Relaxed point defects in Zr9C2N4 (P-3c1)

Each is one defect in a periodic cell, named by the atoms that it adds and removes. Nearby atoms may have rearranged, and its site needn't be the most stable one. Unless it was free, the lattice is the bulk crystal's, which may come from another functional.

One interstitial He atom (C12HeN24Zr54), relaxed in r2SCAN with the lattice free:
91
Lattice="-8.5345 -4.9274 0 8.5345 -4.9274 0 0 0 15.8817" pbc="T T T"
N -5.684 -6.571 0.118
N -0.001 -6.568 0.118
N -2.845 -1.648 0.118
Zr 1.011 -8.199 1.35
Zr 6.596 -4.884 1.35
Zr 0.933 -1.704 1.35
Zr -1.909 -6.631 1.352
Zr 3.784 -6.635 1.36
Zr -4.784 -4.887 1.352
Zr 0.901 -4.888 1.36
Zr -1.836 -3.269 1.352
Zr 3.855 -3.265 1.36
C 0.002 -0.002 2.534
C -2.843 -4.929 2.565
C 2.847 -4.929 2.57
N -5.69 -3.289 2.745
N 0.001 -3.283 2.745
N 5.695 -3.287 2.745
Zr -0.918 -8.237 3.981
Zr -3.774 -6.548 3.988
Zr 1.914 -6.54 3.994
Zr -6.67 -4.942 3.981
Zr -0.976 -4.925 3.988
Zr 4.708 -4.931 3.994
Zr -3.78 -3.314 3.988
Zr 1.918 -3.316 3.994
Zr -0.94 -1.608 3.981
N 0.005 -6.578 5.242
N -2.839 -1.638 5.242
N 2.839 -1.643 5.242
C 0.002 -0.002 5.33
C -2.843 -4.929 5.395
C 2.847 -4.929 5.429
Zr -1.852 -6.582 6.612
Zr 3.87 -6.586 6.641
Zr -4.77 -4.961 6.612
Zr 0.9 -4.987 6.641
Zr -1.907 -3.244 6.612
Zr 3.77 -3.215 6.641
Zr 0.894 -8.201 6.678
Zr 6.656 -4.984 6.678
Zr 0.989 -1.602 6.678
N 2.838 -8.201 7.877
N 0.017 -3.285 7.877
N 5.685 -3.301 7.877
N -5.68 -6.572 8.048
N -0.002 -6.564 8.048
N -2.847 -1.651 8.048
C 0.002 -0.002 8.151
Zr -1.042 -8.138 9.201
Zr -6.523 -4.884 9.201
Zr -0.964 -1.765 9.201
Zr -3.759 -6.626 9.297
Zr 1.899 -6.637 9.326
Zr -0.915 -4.874 9.297
Zr 4.8 -4.896 9.326
Zr -3.854 -3.287 9.297
Zr 1.841 -3.254 9.326
C -2.843 -4.929 10.506
C 2.847 -4.929 10.538
N -5.697 -3.291 10.695
N 0.002 -3.277 10.695
N 5.7 -3.292 10.695
He 0.002 -0.002 10.814
Zr -1.9 -6.534 11.932
Zr -4.705 -4.943 11.932
Zr -1.924 -3.31 11.932
Zr 0.994 -8.152 12.042
Zr 3.763 -6.543 11.965
Zr 0.991 -4.915 11.965
Zr 6.564 -4.922 12.042
Zr 3.787 -3.329 11.965
Zr 0.982 -1.713 12.042
N -5.675 -6.568 13.198
N -0.008 -6.562 13.198
N -2.846 -1.657 13.198
C 0.002 -0.002 13.293
C -2.843 -4.929 13.352
C 2.847 -4.929 13.398
Zr -0.931 -8.158 14.59
Zr -3.848 -6.586 14.585
Zr 1.845 -6.586 14.598
Zr -6.595 -4.971 14.59
Zr -0.905 -4.971 14.585
Zr 4.783 -4.968 14.598
Zr -3.776 -3.23 14.585
Zr 1.913 -3.233 14.598
Zr -1.003 -1.659 14.59
N -2.846 -8.209 15.82
N -5.683 -3.287 15.82
N -0.001 -3.291 15.82

Cu in place of one Zr atom (C12CuN24Zr53), relaxed in r2SCAN:
90
Lattice="-8.525 -4.9219 0 8.525 -4.9219 0 0 0 15.8529" pbc="T T T"
N -5.668 -6.566 0.086
N 5.694 -6.544 0.065
N 0.073 -6.497 0.163
Zr 1.006 -8.168 1.334
Zr -1.871 -6.655 1.312
Zr 3.782 -6.613 1.322
Zr -4.757 -4.876 1.308
Zr 6.588 -4.879 1.314
Zr -1.842 -3.254 1.315
Zr 3.84 -3.27 1.338
Zr 0.943 -1.698 1.324
Zr 0.919 -4.839 1.353
C -8.516 -4.918 2.526
C -2.815 -4.936 2.529
C 2.858 -4.925 2.548
N -5.673 -3.277 2.7
N -0.006 -3.266 2.72
N 5.688 -3.285 2.708
Zr -0.921 -8.227 3.954
Zr -3.761 -6.531 3.958
Zr 1.916 -6.528 3.966
Zr -6.653 -4.912 3.959
Zr -0.974 -4.916 3.964
Zr 4.713 -4.917 3.965
Zr -3.764 -3.305 3.953
Zr 1.92 -3.299 3.969
Zr -0.924 -1.601 3.958
N -5.676 -6.554 5.21
N 0.005 -6.557 5.215
N -2.836 -1.638 5.209
C 0.007 -9.835 5.38
C -2.837 -4.914 5.382
C 2.849 -4.913 5.386
Zr 0.938 -8.137 6.604
Zr -1.833 -6.572 6.601
Zr 3.852 -6.576 6.604
Zr -4.776 -4.957 6.602
Zr 0.908 -4.956 6.605
Zr 6.59 -4.959 6.6
Zr -1.906 -3.216 6.601
Zr 3.782 -3.211 6.604
Zr 1.011 -1.647 6.604
N -2.835 -8.195 7.837
N 2.848 -8.197 7.843
N 0.004 -3.273 7.84
N 0.002 -6.558 8.013
N 5.683 -6.558 8.015
N -5.679 -6.549 8.018
Zr -3.765 -6.608 9.25
Zr 1.843 -3.252 9.245
Zr -1.005 -8.177 9.257
Zr 1.908 -6.615 9.252
Zr -6.591 -4.868 9.262
Zr -0.898 -4.875 9.25
Zr 4.789 -4.865 9.252
Zr -3.846 -3.257 9.262
Zr -0.934 -1.691 9.251
C -2.843 -4.918 10.484
C 2.86 -4.922 10.459
C 8.52 -4.92 10.473
N -2.854 -8.194 10.648
N -0.005 -3.259 10.642
N 2.824 -8.195 10.654
Zr 0.889 -8.206 11.897
Zr -1.893 -6.538 11.882
Zr 3.772 -6.528 11.894
Zr -4.712 -4.912 11.906
Zr 1.003 -4.879 11.862
Zr 6.65 -4.926 11.888
Zr -1.916 -3.306 11.887
Zr 3.764 -3.297 11.891
Zr 0.914 -1.604 11.893
N 5.686 -6.558 13.148
N 0.009 -6.446 13.075
N 2.829 -1.634 13.155
C -0.064 -9.792 13.343
C -2.814 -4.962 13.335
C 2.826 -4.949 13.313
Cu -1.152 -8.578 14.496
Zr -3.84 -6.614 14.541
Zr 1.748 -6.617 14.517
Zr -0.899 -5.053 14.529
Zr -6.608 -4.992 14.531
Zr 4.777 -4.94 14.521
Zr -3.789 -3.23 14.529
Zr 1.908 -3.239 14.537
Zr -0.981 -1.674 14.527
N -2.773 -8.233 15.749
N 2.778 -8.194 15.741
N -0.012 -3.315 15.769

Cu in place of one C atom (C11CuN24Zr54), relaxed in r2SCAN:
90
Lattice="-8.525 -4.9219 0 8.525 -4.9219 0 0 0 15.8529" pbc="T T T"
N -5.657 -6.547 0.067
N -0.027 -6.547 0.067
N -2.841 -1.672 0.067
Zr 1.124 -8.005 1.233
Zr 6.371 -4.868 1.233
Zr 1.031 -1.893 1.233
Zr -1.908 -6.633 1.348
Zr 3.779 -6.583 1.318
Zr -4.791 -4.875 1.348
Zr 0.934 -4.903 1.318
Zr -1.826 -3.258 1.348
Zr 3.812 -3.279 1.318
Cu 0 0 2.403
C -2.842 -4.922 2.535
C 2.842 -4.922 2.557
N 2.867 -8.183 2.724
N 0.004 -3.313 2.724
N 5.653 -3.269 2.724
Zr -3.775 -6.519 3.982
Zr 1.904 -6.525 3.955
Zr -0.992 -4.931 3.982
Zr 4.699 -4.932 3.955
Zr -3.759 -3.315 3.982
Zr 1.922 -3.308 3.955
Zr -1.024 -8.151 4.087
Zr -6.546 -4.881 4.087
Zr -0.954 -1.734 4.087
N 0.014 -6.554 5.232
N 5.669 -6.555 5.232
N 2.842 -1.657 5.232
C 0 0 5.344
C -2.842 -4.922 5.411
C 2.842 -4.922 5.377
Zr 0.927 -8.145 6.621
Zr -1.842 -6.574 6.628
Zr 3.842 -6.581 6.608
Zr -4.772 -4.962 6.628
Zr 0.905 -4.959 6.608
Zr 6.591 -4.968 6.621
Zr -1.911 -3.23 6.628
Zr 3.778 -3.226 6.608
Zr 1.007 -1.652 6.621
N 2.843 -8.201 7.851
N 0.001 -3.283 7.851
N 5.681 -3.281 7.851
N 0.002 -6.56 8.024
N 5.68 -6.562 8.024
N 2.843 -1.644 8.024
Zr -1.007 -8.187 9.258
Zr -3.778 -6.624 9.259
Zr 1.907 -6.623 9.254
Zr -6.586 -4.879 9.258
Zr -0.899 -4.882 9.259
Zr 4.782 -4.881 9.254
Zr -3.848 -3.26 9.259
Zr 1.836 -3.262 9.254
Zr -0.932 -1.701 9.258
C -2.842 -4.922 10.465
C 2.842 -4.922 10.464
C 0 0 10.47
N -5.683 -3.281 10.644
N 0 -3.281 10.644
N 5.683 -3.281 10.644
Zr 0.927 -8.23 11.882
Zr -1.912 -6.534 11.884
Zr 3.776 -6.537 11.877
Zr -4.702 -4.921 11.884
Zr 0.976 -4.924 11.877
Zr 6.663 -4.926 11.882
Zr -1.91 -3.311 11.884
Zr 3.773 -3.305 11.877
Zr 0.934 -1.61 11.882
N -5.686 -6.556 13.13
N -0.004 -6.568 13.13
N -2.835 -1.642 13.13
C -2.842 -4.922 13.304
C 2.842 -4.922 13.284
C 0 0 13.312
Zr -0.924 -8.145 14.521
Zr -3.852 -6.581 14.524
Zr 1.852 -6.572 14.493
Zr -6.592 -4.971 14.521
Zr -0.9 -4.967 14.524
Zr 4.765 -4.954 14.493
Zr -3.773 -3.218 14.524
Zr 1.908 -3.24 14.493
Zr -1.009 -1.649 14.521
N -2.853 -8.158 15.748
N -5.639 -3.294 15.748
N -0.033 -3.314 15.748

Cu in place of one N atom (C12CuN23Zr54), relaxed in r2SCAN:
90
Lattice="-8.525 -4.9219 0 8.525 -4.9219 0 0 0 15.8529" pbc="T T T"
N -2.842 -1.641 0.107
N 2.842 -1.641 0.074
Cu 0 -6.563 0.252
Zr 3.762 -6.634 1.313
Zr -4.764 -4.923 1.33
Zr 6.582 -4.863 1.313
Zr -1.819 -3.269 1.313
Zr 3.802 -3.256 1.33
Zr 0.962 -1.664 1.33
Zr 1.127 -8.397 1.395
Zr -2.152 -6.621 1.395
Zr 1.025 -4.67 1.395
C -2.836 -4.877 2.582
C 2.878 -4.949 2.582
C 8.484 -4.94 2.582
N -5.646 -3.276 2.74
N -0.023 -3.251 2.74
N 5.669 -3.316 2.74
Zr -0.928 -8.234 3.975
Zr -3.784 -6.54 4.005
Zr 1.911 -6.53 3.975
Zr -6.652 -4.929 4.005
Zr -0.984 -4.924 3.975
Zr 4.707 -4.92 3.981
Zr -3.776 -3.308 3.981
Zr 1.912 -3.297 4.005
Zr -0.931 -1.617 3.981
N 0 -6.563 5.21
N -2.842 -1.641 5.223
N 2.842 -1.641 5.241
C -2.837 -4.917 5.396
C 2.844 -4.928 5.396
C 8.518 -4.921 5.396
Zr 0.93 -8.144 6.607
Zr -1.835 -6.577 6.607
Zr 3.849 -6.582 6.609
Zr -4.778 -4.962 6.618
Zr 0.905 -4.966 6.607
Zr 6.584 -4.964 6.609
Zr -1.907 -3.22 6.609
Zr 3.775 -3.225 6.618
Zr 1.003 -1.657 6.618
N -2.841 -8.202 7.836
N -5.685 -3.281 7.836
N 0.001 -3.282 7.836
N 0 -6.563 8.012
N -2.842 -1.641 8.016
N 2.842 -1.641 8.02
Zr -1.007 -8.186 9.24
Zr -3.774 -6.621 9.242
Zr 1.909 -6.623 9.24
Zr -6.588 -4.88 9.242
Zr -0.903 -4.879 9.24
Zr 4.777 -4.878 9.241
Zr -3.847 -3.268 9.241
Zr 1.837 -3.265 9.242
Zr -0.929 -1.698 9.241
C -2.848 -4.921 10.455
C 2.846 -4.917 10.455
C 0.002 -0.007 10.455
N 2.841 -8.202 10.625
N -0.001 -3.282 10.625
N 5.685 -3.282 10.625
Zr 0.919 -8.232 11.857
Zr -1.906 -6.524 11.857
Zr 3.781 -6.538 11.87
Zr -4.713 -4.916 11.877
Zr 0.987 -4.932 11.857
Zr 6.656 -4.927 11.87
Zr -1.911 -3.301 11.87
Zr 3.782 -3.304 11.877
Zr 0.931 -1.624 11.877
N 0 -6.563 13.134
N -2.842 -1.641 13.119
N 2.842 -1.641 13.142
C -8.497 -4.932 13.28
C -2.864 -4.941 13.28
C 2.836 -4.893 13.28
Zr -1.037 -8.221 14.403
Zr 1.955 -6.631 14.403
Zr -0.918 -4.835 14.403
Zr -3.854 -6.576 14.529
Zr -6.587 -4.972 14.529
Zr 4.76 -4.991 14.519
Zr -3.741 -3.226 14.519
Zr 1.916 -3.219 14.529
Zr -1.019 -1.627 14.519
N -5.632 -3.323 15.755
N 5.622 -3.305 15.755
N 0.01 -3.216 15.755

One N vacancy (C12N23Zr54), relaxed in r2SCAN:
89
Lattice="-8.525 -4.9219 0 8.525 -4.9219 0 0 0 15.8529" pbc="T T T"
N -2.842 -1.641 0.085
N 2.842 -1.641 0.085
Zr 3.763 -6.625 1.312
Zr -4.781 -4.888 1.317
Zr 6.59 -4.868 1.312
Zr -1.828 -3.273 1.312
Zr 3.84 -3.26 1.317
Zr 0.94 -1.696 1.317
Zr 1.027 -8.236 1.362
Zr -1.963 -6.616 1.362
Zr 0.935 -4.836 1.362
C -2.847 -4.917 2.551
C 2.849 -4.92 2.551
C -0.002 -0.008 2.551
N -5.679 -3.281 2.714
N -0.003 -3.277 2.714
N 5.681 -3.286 2.714
Zr -0.929 -8.231 3.971
Zr -3.774 -6.537 3.973
Zr 1.909 -6.533 3.971
Zr -6.66 -4.922 3.973
Zr -0.981 -4.924 3.971
Zr 4.704 -4.922 3.962
Zr -3.773 -3.309 3.962
Zr 1.909 -3.307 3.973
Zr -0.931 -1.613 3.962
N 0 -6.563 5.213
N -2.842 -1.641 5.214
N 2.842 -1.641 5.221
C -2.841 -4.919 5.386
C 2.844 -4.924 5.386
C -0.003 -0.001 5.386
Zr 0.931 -8.146 6.607
Zr -1.837 -6.577 6.607
Zr 3.849 -6.578 6.606
Zr -4.781 -4.964 6.606
Zr 0.906 -4.965 6.607
Zr 6.587 -4.967 6.606
Zr -1.911 -3.221 6.606
Zr 3.776 -3.221 6.606
Zr 1.006 -1.659 6.606
N 2.841 -8.202 7.837
N -0.001 -3.282 7.837
N 5.685 -3.282 7.837
N 0 -6.563 8.015
N -2.842 -1.641 8.017
N 2.842 -1.641 8.016
Zr -1.007 -8.186 9.246
Zr -3.773 -6.621 9.248
Zr 1.909 -6.623 9.246
Zr -6.589 -4.879 9.248
Zr -0.902 -4.879 9.246
Zr 4.778 -4.878 9.248
Zr -3.847 -3.267 9.248
Zr 1.836 -3.266 9.248
Zr -0.93 -1.698 9.248
C -2.844 -4.923 10.469
C 2.842 -4.919 10.469
C 0.002 -0.001 10.469
N -2.843 -8.201 10.639
N -5.685 -3.283 10.639
N 0.003 -3.282 10.639
Zr 0.928 -8.237 11.878
Zr -1.914 -6.529 11.878
Zr 3.775 -6.536 11.884
Zr -4.709 -4.923 11.894
Zr 0.986 -4.922 11.878
Zr 6.661 -4.923 11.884
Zr -1.91 -3.307 11.884
Zr 3.775 -3.304 11.894
Zr 0.935 -1.617 11.894
N -2.842 -1.641 13.125
N 2.842 -1.641 13.144
N 0 -6.563 13.218
C -8.518 -4.925 13.306
C -2.848 -4.927 13.306
C 2.841 -4.914 13.306
Zr -0.961 -8.182 14.476
Zr -3.84 -6.577 14.543
Zr 1.883 -6.585 14.476
Zr -6.593 -4.959 14.543
Zr 4.786 -4.969 14.52
Zr -0.922 -4.921 14.476
Zr -3.774 -3.215 14.52
Zr 1.908 -3.23 14.543
Zr -1.013 -1.661 14.52
N -5.676 -3.281 15.765
N -0.004 -3.275 15.765
N 5.68 -3.288 15.765
